Relaxed crystal structures

Rh2GeAs (Pmc21), relaxed in r2SCAN:
{"group": "Pmc2_1", "cell": {"a": 3.578, "b": 6.174, "c": 5.553}, "sites": [["Rh", "2a", 0, 0.0481, 0.0008], ["Rh", "2b", 0.5, 0.4507, 0], ["Ge", "2a", 0, 0.3349, 0.3045], ["As", "2b", 0.5, 0.1715, 0.6893]]}

Rh4Zn3Sb (I4/mmm), relaxed in r2SCAN:
{"group": "I4/mmm", "cell": {"a": 4.322, "c": 12.087}, "sites": [["Rh", "8g", 0, 0.5, 0.1257], ["Zn", "2a", 0, 0, 0], ["Zn", "4e", 0, 0, 0.2441], ["Sb", "2b", 0, 0, 0.5]]}

Mg2CrRh5B2 (P4/mbm), relaxed in r2SCAN:
{"group": "P4/mbm", "cell": {"a": 9.399, "c": 2.897}, "sites": [["Mg", "4g", 0.1769, 0.6769, 0], ["Cr", "2a", 0, 0, 0], ["Rh", "2c", 0, 0.5, 0.5], ["Rh", "8j", 0.0711, 0.2176, 0.5], ["B", "4g", 0.3756, 0.8756, 0]]}

Mg3Rh2Hg (P4/mmm), relaxed in r2SCAN:
{"group": "P4/mmm", "cell": {"a": 3.242, "c": 9.309}, "sites": [["Mg", "1a", 0, 0, 0], ["Mg", "2g", 0, 0, 0.3053], ["Rh", "2h", 0.5, 0.5, 0.161], ["Hg", "1d", 0.5, 0.5, 0.5]]}

Mg3Rh2Hg (P-3m1), relaxed in r2SCAN:
{"group": "P-3m1", "cell": {"a": 4.49, "c": 5.528}, "sites": [["Hg", "1a", 0, 0, 0], ["Mg", "1b", 0, 0, 0.5], ["Rh", "2d", "1/3", "2/3", 0.3248], ["Mg", "2d", "1/3", "2/3", 0.8067]]}

Mg3Rh2Hg (C2/m), relaxed in r2SCAN:
{"group": "C2/m", "cell": {"a": 8.159, "b": 4.301, "c": 5.555, "beta": 97}, "sites": [["Hg", "2a", 0, 0, 0], ["Mg", "2c", 0, 0, 0.5], ["Rh", "4i", 0.6623, 0, 0.325], ["Mg", "4i", 0.6701, 0, 0.8074]]}
